Relaxed structures: Pm-3m SrTiO3(100) on I4/mmm Sr2ZnN2(001)

1 cell of SrTiO3(100) on 1 of Sr2ZnN2(001), with [001] along [010]; the film is strained by −1.6% and −1.6% in the plane and +1.2% along its normal. The learned potential PET-MAD placed the film on the substrate, for up to three pairs of terminations. DFT then relaxed up to 6 Å on each side of the interface, with the rest of the substrate held and the rest of the film rigid, and the same atoms of each slab alone.

The strained slab of Pm-3m SrTiO3(100) alone (15 O, 5 Sr and 5 Ti atoms), relaxed in r2SCAN+rVV10:
25
Lattice="3.8412 0 0 0 3.8412 0 0 0 30.72" pbc="T T F"
O 2.037 0.005 6.512
O 0.115 1.926 6.514
Ti 0.145 0.017 6.598
Sr 2.053 1.932 8.351
O 0.125 0.009 8.454
Ti 0.131 0.01 10.441
O 2.043 0.009 10.43
O 0.121 1.93 10.43
O 0.125 0.01 12.388
Sr 2.046 1.93 12.388
Ti 0.125 0.01 14.362
O 2.046 0.01 14.362
O 0.125 1.93 14.362
O 0.125 0.01 16.336
Sr 2.046 1.93 16.336
Ti 0.125 0.01 18.31
O 2.046 0.01 18.31
O 0.125 1.93 18.31
Sr 2.047 1.93 20.229
O 0.125 0.009 20.264
O 2.046 0.007 22.246
O 0.125 1.929 22.247
Ti 0.126 0.01 22.288
Sr 2.048 1.931 24.027
O 0.124 0.007 24.213
